Relaxed structures from a DFT study of an adlayer of SiF on Ir(111)

They can include metastable forms and reference structures, such as a clean host or a free molecule. Learned potentials proposed many of the starting structures, and made any amorphous part.

A slab (F6Ir96Si6), relaxed in rev-vdW-DF2 with the first 64 atoms held:
108
Lattice="10.9144 0 0 -5.4572 9.4522 0 0 0 27.5" pbc="T T F"
Ir 1.364 0.788 6
Ir 4.093 0.788 6
Ir 6.822 0.788 6
Ir 9.55 0.788 6
Ir 0 3.151 6
Ir 2.729 3.151 6
Ir 5.457 3.151 6
Ir 8.186 3.151 6
Ir -1.364 5.514 6
Ir 1.364 5.514 6
Ir 4.093 5.514 6
Ir 6.822 5.514 6
Ir -2.729 7.877 6
Ir 0 7.877 6
Ir 2.729 7.877 6
Ir 5.457 7.877 6
Ir 0 0 8.228
Ir 2.729 0 8.228
Ir 5.457 0 8.228
Ir 8.186 0 8.228
Ir -1.364 2.363 8.228
Ir 1.364 2.363 8.228
Ir 4.093 2.363 8.228
Ir 6.822 2.363 8.228
Ir -2.729 4.726 8.228
Ir 0 4.726 8.228
Ir 2.729 4.726 8.228
Ir 5.457 4.726 8.228
Ir -4.093 7.089 8.228
Ir -1.364 7.089 8.228
Ir 1.364 7.089 8.228
Ir 4.093 7.089 8.228
Ir 0 1.575 10.456
Ir 2.729 1.575 10.456
Ir 5.457 1.575 10.456
Ir 8.186 1.575 10.456
Ir -1.364 3.938 10.456
Ir 1.364 3.938 10.456
Ir 4.093 3.938 10.456
Ir 6.822 3.938 10.456
Ir -2.729 6.301 10.456
Ir 0 6.301 10.456
Ir 2.729 6.301 10.456
Ir 5.457 6.301 10.456
Ir -4.093 8.665 10.456
Ir -1.364 8.665 10.456
Ir 1.364 8.665 10.456
Ir 4.093 8.665 10.456
Ir 1.364 0.788 12.684
Ir 4.093 0.788 12.684
Ir 6.822 0.788 12.684
Ir 9.55 0.788 12.684
Ir 0 3.151 12.684
Ir 2.729 3.151 12.684
Ir 5.457 3.151 12.684
Ir 8.186 3.151 12.684
Ir -1.364 5.514 12.684
Ir 1.364 5.514 12.684
Ir 4.093 5.514 12.684
Ir 6.822 5.514 12.684
Ir -2.729 7.877 12.684
Ir 0 7.877 12.684
Ir 2.729 7.877 12.684
Ir 5.457 7.877 12.684
Ir 0.01 0.008 14.887
Ir 2.748 0.006 14.926
Ir 5.467 0.003 14.935
Ir 1.361 2.36 14.895
Ir 4.09 2.35 14.921
Ir 6.825 2.352 14.899
Ir 9.54 2.353 14.919
Ir -2.703 4.712 14.892
Ir 0.009 4.73 14.933
Ir 2.722 4.718 14.913
Ir 5.448 4.712 14.877
Ir -4.079 7.103 14.876
Ir -1.358 7.091 14.892
Ir 1.364 7.088 14.912
Ir 4.093 7.094 14.875
Ir 2.716 9.449 14.899
Ir -0.018 1.544 17.115
Ir -1.388 3.925 17.064
Ir 4.131 3.972 17.065
Ir 6.817 4.018 17.114
Ir -2.784 6.275 17.12
Ir 5.472 6.294 17.052
Ir -4.118 8.624 17.06
Ir 1.375 8.634 17.123
Ir 4.191 8.601 17.113
Ir 2.809 6.291 17.152
Ir 2.733 1.564 17.271
Ir 5.46 1.598 17.267
Ir 8.243 1.58 17.276
Ir 1.373 3.938 17.26
Ir 0.016 6.278 17.26
Ir -1.36 8.654 17.258
Si 2.824 9.247 18.829
Si 4.117 0.779 18.945
Si 1.217 2.286 18.888
Si 6.88 2.581 18.872
Si 1.51 5.584 18.905
Si -1.499 6.971 18.875
F 2.831 9.193 20.426
F 4.114 0.773 20.537
F 1.198 2.282 20.483
F 6.851 2.622 20.466
F 1.502 5.595 20.499
F -1.512 6.964 20.47

A slab (F6Ir96Si6), relaxed in rev-vdW-DF2 with the first 64 atoms held:
108
Lattice="10.9144 0 0 -5.4572 9.4522 0 0 0 27.5" pbc="T T F"
Ir 1.364 0.788 6
Ir 4.093 0.788 6
Ir 6.822 0.788 6
Ir 9.55 0.788 6
Ir 0 3.151 6
Ir 2.729 3.151 6
Ir 5.457 3.151 6
Ir 8.186 3.151 6
Ir -1.364 5.514 6
Ir 1.364 5.514 6
Ir 4.093 5.514 6
Ir 6.822 5.514 6
Ir -2.729 7.877 6
Ir 0 7.877 6
Ir 2.729 7.877 6
Ir 5.457 7.877 6
Ir 0 0 8.228
Ir 2.729 0 8.228
Ir 5.457 0 8.228
Ir 8.186 0 8.228
Ir -1.364 2.363 8.228
Ir 1.364 2.363 8.228
Ir 4.093 2.363 8.228
Ir 6.822 2.363 8.228
Ir -2.729 4.726 8.228
Ir 0 4.726 8.228
Ir 2.729 4.726 8.228
Ir 5.457 4.726 8.228
Ir -4.093 7.089 8.228
Ir -1.364 7.089 8.228
Ir 1.364 7.089 8.228
Ir 4.093 7.089 8.228
Ir 0 1.575 10.456
Ir 2.729 1.575 10.456
Ir 5.457 1.575 10.456
Ir 8.186 1.575 10.456
Ir -1.364 3.938 10.456
Ir 1.364 3.938 10.456
Ir 4.093 3.938 10.456
Ir 6.822 3.938 10.456
Ir -2.729 6.301 10.456
Ir 0 6.301 10.456
Ir 2.729 6.301 10.456
Ir 5.457 6.301 10.456
Ir -4.093 8.665 10.456
Ir -1.364 8.665 10.456
Ir 1.364 8.665 10.456
Ir 4.093 8.665 10.456
Ir 1.364 0.788 12.684
Ir 4.093 0.788 12.684
Ir 6.822 0.788 12.684
Ir 9.55 0.788 12.684
Ir 0 3.151 12.684
Ir 2.729 3.151 12.684
Ir 5.457 3.151 12.684
Ir 8.186 3.151 12.684
Ir -1.364 5.514 12.684
Ir 1.364 5.514 12.684
Ir 4.093 5.514 12.684
Ir 6.822 5.514 12.684
Ir -2.729 7.877 12.684
Ir 0 7.877 12.684
Ir 2.729 7.877 12.684
Ir 5.457 7.877 12.684
Ir 0.012 0.01 14.916
Ir 8.198 0.015 14.926
Ir -1.363 2.373 14.906
Ir 1.36 2.362 14.908
Ir 4.097 2.374 14.883
Ir 6.832 2.363 14.906
Ir -0.009 4.708 14.888
Ir 2.745 4.715 14.894
Ir 5.469 4.732 14.928
Ir 8.184 4.718 14.938
Ir -1.359 7.078 14.906
Ir 1.368 7.091 14.896
Ir 4.094 7.097 14.908
Ir 6.824 7.077 14.923
Ir -2.743 9.43 14.874
Ir 0.02 9.434 14.89
Ir 2.813 1.515 17.116
Ir 5.409 1.529 17.096
Ir 4.073 3.919 17.06
Ir -1.327 3.965 17.127
Ir 1.39 3.999 17.143
Ir 0.071 6.26 17.139
Ir 2.691 6.269 17.14
Ir 1.37 8.649 17.064
Ir -4.069 8.679 17.059
Ir -1.353 8.7 17.129
Ir 4.109 8.698 17.13
Ir 0.063 1.519 17.284
Ir 8.182 1.52 17.267
Ir 6.798 3.934 17.28
Ir -2.712 6.305 17.277
Ir 5.449 6.31 17.29
Si 1.647 2.434 18.836
Si -1.183 7.164 18.844
Si 6.619 2.218 18.877
Si -1.327 2.446 18.877
Si 3.932 7.181 18.858
Si 6.83 5.526 18.958
F 1.733 2.445 20.429
F -1.165 7.178 20.439
F 6.535 2.201 20.469
F -1.354 2.506 20.473
F 6.836 5.519 20.549
F 3.905 7.192 20.453

A slab (F8Ir96Si8), relaxed in rev-vdW-DF2 with the first 64 atoms held:
112
Lattice="10.9144 0 0 -5.4572 9.4522 0 0 0 27.5" pbc="T T F"
Ir 1.364 0.788 6
Ir 4.093 0.788 6
Ir 6.822 0.788 6
Ir 9.55 0.788 6
Ir 0 3.151 6
Ir 2.729 3.151 6
Ir 5.457 3.151 6
Ir 8.186 3.151 6
Ir -1.364 5.514 6
Ir 1.364 5.514 6
Ir 4.093 5.514 6
Ir 6.822 5.514 6
Ir -2.729 7.877 6
Ir 0 7.877 6
Ir 2.729 7.877 6
Ir 5.457 7.877 6
Ir 0 0 8.228
Ir 2.729 0 8.228
Ir 5.457 0 8.228
Ir 8.186 0 8.228
Ir -1.364 2.363 8.228
Ir 1.364 2.363 8.228
Ir 4.093 2.363 8.228
Ir 6.822 2.363 8.228
Ir -2.729 4.726 8.228
Ir 0 4.726 8.228
Ir 2.729 4.726 8.228
Ir 5.457 4.726 8.228
Ir -4.093 7.089 8.228
Ir -1.364 7.089 8.228
Ir 1.364 7.089 8.228
Ir 4.093 7.089 8.228
Ir 0 1.575 10.456
Ir 2.729 1.575 10.456
Ir 5.457 1.575 10.456
Ir 8.186 1.575 10.456
Ir -1.364 3.938 10.456
Ir 1.364 3.938 10.456
Ir 4.093 3.938 10.456
Ir 6.822 3.938 10.456
Ir -2.729 6.301 10.456
Ir 0 6.301 10.456
Ir 2.729 6.301 10.456
Ir 5.457 6.301 10.456
Ir -4.093 8.665 10.456
Ir -1.364 8.665 10.456
Ir 1.364 8.665 10.456
Ir 4.093 8.665 10.456
Ir 1.364 0.788 12.684
Ir 4.093 0.788 12.684
Ir 6.822 0.788 12.684
Ir 9.55 0.788 12.684
Ir 0 3.151 12.684
Ir 2.729 3.151 12.684
Ir 5.457 3.151 12.684
Ir 8.186 3.151 12.684
Ir -1.364 5.514 12.684
Ir 1.364 5.514 12.684
Ir 4.093 5.514 12.684
Ir 6.822 5.514 12.684
Ir -2.729 7.877 12.684
Ir 0 7.877 12.684
Ir 2.729 7.877 12.684
Ir 5.457 7.877 12.684
Ir 2.736 0.002 14.91
Ir 5.462 0.005 14.919
Ir 1.355 2.359 14.882
Ir 4.09 2.36 14.904
Ir 6.825 2.353 14.887
Ir 9.539 2.354 14.905
Ir -2.716 4.725 14.905
Ir 0.009 4.729 14.909
Ir 2.732 4.72 14.91
Ir 5.457 4.724 14.899
Ir -4.084 7.09 14.901
Ir -1.355 7.094 14.881
Ir 1.374 7.083 14.916
Ir 4.088 7.096 14.886
Ir 2.719 9.443 14.893
Ir 5.452 9.438 14.906
Ir 4.101 3.928 17.05
Ir -0.014 1.558 17.106
Ir -1.34 3.91 17.053
Ir -4.095 8.678 17.055
Ir 1.365 8.652 17.103
Ir 6.84 3.957 17.196
Ir -2.695 6.304 17.221
Ir 0.03 6.282 17.242
Ir 5.499 6.288 17.209
Ir -1.356 8.678 17.234
Ir 4.166 8.674 17.247
Ir 2.728 1.571 17.278
Ir 5.451 1.594 17.257
Ir 8.247 1.608 17.252
Ir 1.374 3.92 17.27
Ir 2.755 6.268 17.253
Si 4.098 0.793 18.941
Si 1.202 2.257 18.899
Si 6.838 2.45 18.906
Si 1.386 5.493 18.941
Si 6.873 5.522 18.903
Si 4.188 7.037 18.911
Si -1.328 7.099 18.905
Si 2.644 9.383 18.869
F 4.112 0.777 20.535
F 1.193 2.257 20.496
F 6.786 2.548 20.498
F 1.381 5.515 20.535
F 6.877 5.524 20.495
F 4.248 6.939 20.503
F -1.341 7.091 20.5
F 2.636 9.38 20.474

A slab (F8Ir96Si8), relaxed in rev-vdW-DF2 with the first 64 atoms held:
112
Lattice="10.9144 0 0 -5.4572 9.4522 0 0 0 27.5" pbc="T T F"
Ir 1.364 0.788 6
Ir 4.093 0.788 6
Ir 6.822 0.788 6
Ir 9.55 0.788 6
Ir 0 3.151 6
Ir 2.729 3.151 6
Ir 5.457 3.151 6
Ir 8.186 3.151 6
Ir -1.364 5.514 6
Ir 1.364 5.514 6
Ir 4.093 5.514 6
Ir 6.822 5.514 6
Ir -2.729 7.877 6
Ir 0 7.877 6
Ir 2.729 7.877 6
Ir 5.457 7.877 6
Ir 0 0 8.228
Ir 2.729 0 8.228
Ir 5.457 0 8.228
Ir 8.186 0 8.228
Ir -1.364 2.363 8.228
Ir 1.364 2.363 8.228
Ir 4.093 2.363 8.228
Ir 6.822 2.363 8.228
Ir -2.729 4.726 8.228
Ir 0 4.726 8.228
Ir 2.729 4.726 8.228
Ir 5.457 4.726 8.228
Ir -4.093 7.089 8.228
Ir -1.364 7.089 8.228
Ir 1.364 7.089 8.228
Ir 4.093 7.089 8.228
Ir 0 1.575 10.456
Ir 2.729 1.575 10.456
Ir 5.457 1.575 10.456
Ir 8.186 1.575 10.456
Ir -1.364 3.938 10.456
Ir 1.364 3.938 10.456
Ir 4.093 3.938 10.456
Ir 6.822 3.938 10.456
Ir -2.729 6.301 10.456
Ir 0 6.301 10.456
Ir 2.729 6.301 10.456
Ir 5.457 6.301 10.456
Ir -4.093 8.665 10.456
Ir -1.364 8.665 10.456
Ir 1.364 8.665 10.456
Ir 4.093 8.665 10.456
Ir 1.364 0.788 12.684
Ir 4.093 0.788 12.684
Ir 6.822 0.788 12.684
Ir 9.55 0.788 12.684
Ir 0 3.151 12.684
Ir 2.729 3.151 12.684
Ir 5.457 3.151 12.684
Ir 8.186 3.151 12.684
Ir -1.364 5.514 12.684
Ir 1.364 5.514 12.684
Ir 4.093 5.514 12.684
Ir 6.822 5.514 12.684
Ir -2.729 7.877 12.684
Ir 0 7.877 12.684
Ir 2.729 7.877 12.684
Ir 5.457 7.877 12.684
Ir 8.184 0.013 14.908
Ir -1.361 2.37 14.891
Ir 1.37 2.37 14.917
Ir 4.095 2.366 14.895
Ir 6.824 2.364 14.889
Ir 0.012 4.727 14.913
Ir 2.74 4.726 14.918
Ir 5.472 4.734 14.907
Ir 8.185 4.715 14.925
Ir -4.083 7.076 14.923
Ir -1.369 7.091 14.893
Ir 1.368 7.081 14.913
Ir 4.097 7.096 14.884
Ir -5.455 9.447 14.875
Ir -2.73 9.441 14.887
Ir -0.01 9.436 14.911
Ir 0.036 1.528 17.091
Ir 5.455 1.539 17.101
Ir -1.339 3.939 17.103
Ir 4.119 3.924 17.097
Ir -4.131 8.664 17.101
Ir 1.375 8.688 17.058
Ir 4.103 8.694 17.102
Ir 2.738 1.583 17.203
Ir -2.723 6.265 17.237
Ir 0.032 6.284 17.205
Ir 8.22 1.517 17.298
Ir 6.815 3.912 17.269
Ir 2.739 6.325 17.252
Ir 5.468 6.292 17.252
Ir -1.315 8.679 17.262
Ir 1.356 3.9 17.414
Si -1.126 2.428 18.841
Si 2.554 0 18.86
Si 6.688 2.203 18.894
Si 2.986 3.118 18.917
Si 6.816 5.484 18.939
Si -1.314 7.044 18.903
Si 4.124 7.269 18.881
Si 1.369 5.608 18.963
F -1.048 2.458 20.438
F 2.488 0.055 20.456
F 6.623 2.219 20.489
F 3.101 3.045 20.508
F 6.82 5.507 20.531
F -1.297 6.966 20.497
F 4.132 7.286 20.477
F 1.357 5.725 20.553

A slab (F8Ir96Si8), relaxed in rev-vdW-DF2 with the first 64 atoms held:
112
Lattice="10.9144 0 0 -5.4572 9.4522 0 0 0 27.5" pbc="T T F"
Ir 1.364 0.788 6
Ir 4.093 0.788 6
Ir 6.822 0.788 6
Ir 9.55 0.788 6
Ir 0 3.151 6
Ir 2.729 3.151 6
Ir 5.457 3.151 6
Ir 8.186 3.151 6
Ir -1.364 5.514 6
Ir 1.364 5.514 6
Ir 4.093 5.514 6
Ir 6.822 5.514 6
Ir -2.729 7.877 6
Ir 0 7.877 6
Ir 2.729 7.877 6
Ir 5.457 7.877 6
Ir 0 0 8.228
Ir 2.729 0 8.228
Ir 5.457 0 8.228
Ir 8.186 0 8.228
Ir -1.364 2.363 8.228
Ir 1.364 2.363 8.228
Ir 4.093 2.363 8.228
Ir 6.822 2.363 8.228
Ir -2.729 4.726 8.228
Ir 0 4.726 8.228
Ir 2.729 4.726 8.228
Ir 5.457 4.726 8.228
Ir -4.093 7.089 8.228
Ir -1.364 7.089 8.228
Ir 1.364 7.089 8.228
Ir 4.093 7.089 8.228
Ir 0 1.575 10.456
Ir 2.729 1.575 10.456
Ir 5.457 1.575 10.456
Ir 8.186 1.575 10.456
Ir -1.364 3.938 10.456
Ir 1.364 3.938 10.456
Ir 4.093 3.938 10.456
Ir 6.822 3.938 10.456
Ir -2.729 6.301 10.456
Ir 0 6.301 10.456
Ir 2.729 6.301 10.456
Ir 5.457 6.301 10.456
Ir -4.093 8.665 10.456
Ir -1.364 8.665 10.456
Ir 1.364 8.665 10.456
Ir 4.093 8.665 10.456
Ir 1.364 0.788 12.684
Ir 4.093 0.788 12.684
Ir 6.822 0.788 12.684
Ir 9.55 0.788 12.684
Ir 0 3.151 12.684
Ir 2.729 3.151 12.684
Ir 5.457 3.151 12.684
Ir 8.186 3.151 12.684
Ir -1.364 5.514 12.684
Ir 1.364 5.514 12.684
Ir 4.093 5.514 12.684
Ir 6.822 5.514 12.684
Ir -2.729 7.877 12.684
Ir 0 7.877 12.684
Ir 2.729 7.877 12.684
Ir 5.457 7.877 12.684
Ir 2.744 0.003 14.909
Ir 5.453 0.016 14.901
Ir -1.351 2.358 14.875
Ir 1.36 2.357 14.883
Ir 4.088 2.368 14.922
Ir 6.818 2.359 14.921
Ir -2.726 4.726 14.887
Ir 0.012 4.727 14.901
Ir 2.727 4.721 14.916
Ir 5.469 4.739 14.93
Ir -1.383 7.074 14.888
Ir 1.378 7.081 14.904
Ir 4.095 7.096 14.908
Ir 6.819 7.084 14.899
Ir 2.722 9.448 14.895
Ir 5.444 9.434 14.916
Ir -0.009 1.56 17.101
Ir 8.226 1.609 17.085
Ir -1.31 3.891 17.092
Ir 4.111 3.935 17.112
Ir -0.001 6.332 17.122
Ir -1.325 8.625 17.099
Ir 1.332 8.643 17.117
Ir -4.088 8.703 17.096
Ir 6.841 3.906 17.236
Ir -2.65 6.3 17.227
Ir 2.72 6.263 17.225
Ir 2.761 1.547 17.28
Ir 1.384 3.928 17.266
Ir 5.484 6.281 17.269
Ir 4.111 8.703 17.304
Ir 5.512 1.544 17.456
Si 7.976 0.18 18.839
Si 4.046 0.519 18.946
Si 1.245 2.259 18.888
Si 5.374 3.347 18.939
Si -2.53 4.599 18.859
Si 1.223 5.575 18.899
Si 4.067 7.029 18.926
Si -3.947 7.281 18.864
F 7.901 0.253 20.433
F 3.94 0.426 20.535
F 1.211 2.252 20.483
F 5.361 3.496 20.529
F -2.496 4.563 20.455
F 1.213 5.581 20.493
F 4.002 6.95 20.519
F -3.889 7.334 20.461

A slab (F8Ir96Si8), relaxed in rev-vdW-DF2 with the first 64 atoms held:
112
Lattice="10.9144 0 0 -5.4572 9.4522 0 0 0 27.5" pbc="T T F"
Ir 1.364 0.788 6
Ir 4.093 0.788 6
Ir 6.822 0.788 6
Ir 9.55 0.788 6
Ir 0 3.151 6
Ir 2.729 3.151 6
Ir 5.457 3.151 6
Ir 8.186 3.151 6
Ir -1.364 5.514 6
Ir 1.364 5.514 6
Ir 4.093 5.514 6
Ir 6.822 5.514 6
Ir -2.729 7.877 6
Ir 0 7.877 6
Ir 2.729 7.877 6
Ir 5.457 7.877 6
Ir 0 0 8.228
Ir 2.729 0 8.228
Ir 5.457 0 8.228
Ir 8.186 0 8.228
Ir -1.364 2.363 8.228
Ir 1.364 2.363 8.228
Ir 4.093 2.363 8.228
Ir 6.822 2.363 8.228
Ir -2.729 4.726 8.228
Ir 0 4.726 8.228
Ir 2.729 4.726 8.228
Ir 5.457 4.726 8.228
Ir -4.093 7.089 8.228
Ir -1.364 7.089 8.228
Ir 1.364 7.089 8.228
Ir 4.093 7.089 8.228
Ir 0 1.575 10.456
Ir 2.729 1.575 10.456
Ir 5.457 1.575 10.456
Ir 8.186 1.575 10.456
Ir -1.364 3.938 10.456
Ir 1.364 3.938 10.456
Ir 4.093 3.938 10.456
Ir 6.822 3.938 10.456
Ir -2.729 6.301 10.456
Ir 0 6.301 10.456
Ir 2.729 6.301 10.456
Ir 5.457 6.301 10.456
Ir -4.093 8.665 10.456
Ir -1.364 8.665 10.456
Ir 1.364 8.665 10.456
Ir 4.093 8.665 10.456
Ir 1.364 0.788 12.684
Ir 4.093 0.788 12.684
Ir 6.822 0.788 12.684
Ir 9.55 0.788 12.684
Ir 0 3.151 12.684
Ir 2.729 3.151 12.684
Ir 5.457 3.151 12.684
Ir 8.186 3.151 12.684
Ir -1.364 5.514 12.684
Ir 1.364 5.514 12.684
Ir 4.093 5.514 12.684
Ir 6.822 5.514 12.684
Ir -2.729 7.877 12.684
Ir 0 7.877 12.684
Ir 2.729 7.877 12.684
Ir 5.457 7.877 12.684
Ir 5.465 0.007 14.866
Ir 8.191 0.002 14.889
Ir -1.356 2.357 14.9
Ir 1.368 2.36 14.911
Ir 4.082 2.361 14.939
Ir 6.832 2.355 14.925
Ir -2.713 4.721 14.894
Ir 0.015 4.713 14.934
Ir 2.732 4.723 14.892
Ir 5.459 4.708 14.899
Ir -4.102 7.109 14.895
Ir -1.367 7.077 14.891
Ir 1.38 7.085 14.861
Ir 4.108 7.092 14.91
Ir -2.726 9.446 14.888
Ir 0.002 0.015 14.956
Ir 5.455 1.541 17.147
Ir 6.827 3.966 17.127
Ir -2.755 6.282 17.133
Ir 0.034 6.328 17.13
Ir 2.716 6.34 17.083
Ir 5.496 6.28 17.121
Ir -1.292 8.63 17.09
Ir 1.315 8.622 17.069
Ir 2.773 1.543 17.225
Ir -0.013 1.569 17.228
Ir -1.376 3.991 17.228
Ir 8.136 1.559 17.252
Ir 4.141 3.943 17.287
Ir 1.376 3.98 17.257
Ir -4.082 8.633 17.282
Ir 4.106 8.629 17.28
Si 1.406 2.348 18.898
Si 9.457 2.434 18.901
Si 5.609 3.072 18.882
Si 2.784 4.963 18.882
Si -1.35 5.7 18.866
Si 5.478 7.709 18.923
Si -2.5 9.308 18.873
Si 2.527 9.274 18.866
F 1.454 2.336 20.496
F 9.404 2.47 20.496
F 5.65 3.045 20.478
F 2.801 5.066 20.474
F -1.334 5.687 20.461
F 5.47 7.694 20.517
F 2.463 9.237 20.46
F -2.426 9.252 20.466

A slab (F10Ir96Si10), relaxed in rev-vdW-DF2 with the first 64 atoms held:
116
Lattice="10.9144 0 0 -5.4572 9.4522 0 0 0 27.5" pbc="T T F"
Ir 1.364 0.788 6
Ir 4.093 0.788 6
Ir 6.822 0.788 6
Ir 9.55 0.788 6
Ir 0 3.151 6
Ir 2.729 3.151 6
Ir 5.457 3.151 6
Ir 8.186 3.151 6
Ir -1.364 5.514 6
Ir 1.364 5.514 6
Ir 4.093 5.514 6
Ir 6.822 5.514 6
Ir -2.729 7.877 6
Ir 0 7.877 6
Ir 2.729 7.877 6
Ir 5.457 7.877 6
Ir 0 0 8.228
Ir 2.729 0 8.228
Ir 5.457 0 8.228
Ir 8.186 0 8.228
Ir -1.364 2.363 8.228
Ir 1.364 2.363 8.228
Ir 4.093 2.363 8.228
Ir 6.822 2.363 8.228
Ir -2.729 4.726 8.228
Ir 0 4.726 8.228
Ir 2.729 4.726 8.228
Ir 5.457 4.726 8.228
Ir -4.093 7.089 8.228
Ir -1.364 7.089 8.228
Ir 1.364 7.089 8.228
Ir 4.093 7.089 8.228
Ir 0 1.575 10.456
Ir 2.729 1.575 10.456
Ir 5.457 1.575 10.456
Ir 8.186 1.575 10.456
Ir -1.364 3.938 10.456
Ir 1.364 3.938 10.456
Ir 4.093 3.938 10.456
Ir 6.822 3.938 10.456
Ir -2.729 6.301 10.456
Ir 0 6.301 10.456
Ir 2.729 6.301 10.456
Ir 5.457 6.301 10.456
Ir -4.093 8.665 10.456
Ir -1.364 8.665 10.456
Ir 1.364 8.665 10.456
Ir 4.093 8.665 10.456
Ir 1.364 0.788 12.684
Ir 4.093 0.788 12.684
Ir 6.822 0.788 12.684
Ir 9.55 0.788 12.684
Ir 0 3.151 12.684
Ir 2.729 3.151 12.684
Ir 5.457 3.151 12.684
Ir 8.186 3.151 12.684
Ir -1.364 5.514 12.684
Ir 1.364 5.514 12.684
Ir 4.093 5.514 12.684
Ir 6.822 5.514 12.684
Ir -2.729 7.877 12.684
Ir 0 7.877 12.684
Ir 2.729 7.877 12.684
Ir 5.457 7.877 12.684
Ir 0.006 0.015 14.93
Ir 8.192 0.003 14.873
Ir -1.359 2.362 14.877
Ir 1.367 2.359 14.906
Ir 4.08 2.357 14.906
Ir 6.828 2.36 14.9
Ir 0.018 4.714 14.917
Ir 2.728 4.722 14.888
Ir 5.458 4.733 14.915
Ir 8.181 4.72 14.906
Ir -1.372 7.082 14.885
Ir 1.377 7.081 14.868
Ir 4.086 7.088 14.926
Ir 6.818 7.09 14.924
Ir -2.724 9.449 14.872
Ir 0.011 9.435 14.865
Ir 5.465 1.532 17.076
Ir -0.016 6.304 17.146
Ir -1.323 8.651 17.051
Ir 0.004 1.572 17.243
Ir 8.157 1.606 17.171
Ir 4.138 3.913 17.185
Ir -1.355 3.97 17.164
Ir 2.756 6.317 17.2
Ir -4.079 8.662 17.231
Ir 1.319 8.69 17.166
Ir 4.1 8.668 17.2
Ir 2.787 1.541 17.274
Ir 1.387 3.947 17.27
Ir 6.812 3.914 17.301
Ir -2.723 6.321 17.324
Ir 5.447 6.32 17.322
Si 8.12 0.042 18.858
Si 1.4 2.323 18.934
Si 9.47 2.465 18.874
Si 5.401 2.876 18.887
Si 2.895 4.776 18.899
Si -1.247 5.509 18.906
Si 1.272 7.113 18.853
Si 5.421 8.018 18.939
Si -2.507 9.259 18.873
Si 6.8 5.477 18.99
F 1.173 7.112 20.448
F 8.089 0.063 20.457
F 1.409 2.27 20.534
F 9.369 2.58 20.465
F 5.326 2.783 20.48
F 3.05 4.818 20.49
F -1.12 5.457 20.494
F 5.381 8.14 20.53
F -2.451 9.146 20.466
F 6.788 5.461 20.589

A slab (F10Ir96Si10), relaxed in rev-vdW-DF2 with the first 64 atoms held:
116
Lattice="10.9144 0 0 -5.4572 9.4522 0 0 0 27.5" pbc="T T F"
Ir 1.364 0.788 6
Ir 4.093 0.788 6
Ir 6.822 0.788 6
Ir 9.55 0.788 6
Ir 0 3.151 6
Ir 2.729 3.151 6
Ir 5.457 3.151 6
Ir 8.186 3.151 6
Ir -1.364 5.514 6
Ir 1.364 5.514 6
Ir 4.093 5.514 6
Ir 6.822 5.514 6
Ir -2.729 7.877 6
Ir 0 7.877 6
Ir 2.729 7.877 6
Ir 5.457 7.877 6
Ir 0 0 8.228
Ir 2.729 0 8.228
Ir 5.457 0 8.228
Ir 8.186 0 8.228
Ir -1.364 2.363 8.228
Ir 1.364 2.363 8.228
Ir 4.093 2.363 8.228
Ir 6.822 2.363 8.228
Ir -2.729 4.726 8.228
Ir 0 4.726 8.228
Ir 2.729 4.726 8.228
Ir 5.457 4.726 8.228
Ir -4.093 7.089 8.228
Ir -1.364 7.089 8.228
Ir 1.364 7.089 8.228
Ir 4.093 7.089 8.228
Ir 0 1.575 10.456
Ir 2.729 1.575 10.456
Ir 5.457 1.575 10.456
Ir 8.186 1.575 10.456
Ir -1.364 3.938 10.456
Ir 1.364 3.938 10.456
Ir 4.093 3.938 10.456
Ir 6.822 3.938 10.456
Ir -2.729 6.301 10.456
Ir 0 6.301 10.456
Ir 2.729 6.301 10.456
Ir 5.457 6.301 10.456
Ir -4.093 8.665 10.456
Ir -1.364 8.665 10.456
Ir 1.364 8.665 10.456
Ir 4.093 8.665 10.456
Ir 1.364 0.788 12.684
Ir 4.093 0.788 12.684
Ir 6.822 0.788 12.684
Ir 9.55 0.788 12.684
Ir 0 3.151 12.684
Ir 2.729 3.151 12.684
Ir 5.457 3.151 12.684
Ir 8.186 3.151 12.684
Ir -1.364 5.514 12.684
Ir 1.364 5.514 12.684
Ir 4.093 5.514 12.684
Ir 6.822 5.514 12.684
Ir -2.729 7.877 12.684
Ir 0 7.877 12.684
Ir 2.729 7.877 12.684
Ir 5.457 7.877 12.684
Ir 2.726 0.005 14.898
Ir 5.458 0.008 14.897
Ir 10.908 0.004 14.927
Ir -1.353 2.349 14.904
Ir 1.353 2.355 14.898
Ir 4.095 2.36 14.905
Ir 6.828 2.359 14.934
Ir 0.007 4.721 14.886
Ir 2.728 4.726 14.894
Ir 5.461 4.726 14.906
Ir 8.179 4.722 14.897
Ir -1.366 7.09 14.856
Ir 1.372 7.086 14.886
Ir 4.094 7.103 14.898
Ir 6.816 7.089 14.898
Ir 2.746 9.449 14.904
Ir 4.117 3.924 17.11
Ir -1.358 3.973 17.056
Ir 1.338 8.641 17.056
Ir -4.075 8.654 17.089
Ir 2.764 1.558 17.228
Ir 8.17 1.585 17.189
Ir 1.402 3.951 17.182
Ir -2.715 6.3 17.175
Ir 0.018 6.291 17.192
Ir 2.737 6.262 17.182
Ir 5.49 6.279 17.228
Ir -1.356 8.653 17.175
Ir 5.501 1.543 17.388
Ir 6.871 3.917 17.387
Ir 0.007 1.608 17.481
Ir 4.067 8.642 17.482
Si 7.751 0.07 18.889
Si 4.043 0.642 18.948
Si 1.59 2.517 18.947
Si 9.274 2.702 18.89
Si 1.343 5.526 18.889
Si 6.923 5.628 18.948
Si 4.072 6.816 18.948
Si -1.338 7.074 18.864
Si 5.302 3.241 18.962
Si -5.17 9.286 18.977
F 7.659 0.117 20.486
F 3.928 0.529 20.536
F 1.683 2.602 20.538
F 9.189 2.757 20.486
F 1.312 5.543 20.483
F 6.963 5.785 20.536
F 4.046 6.693 20.538
F -1.308 7.057 20.458
F 5.238 3.277 20.564
F -5.116 9.255 20.577
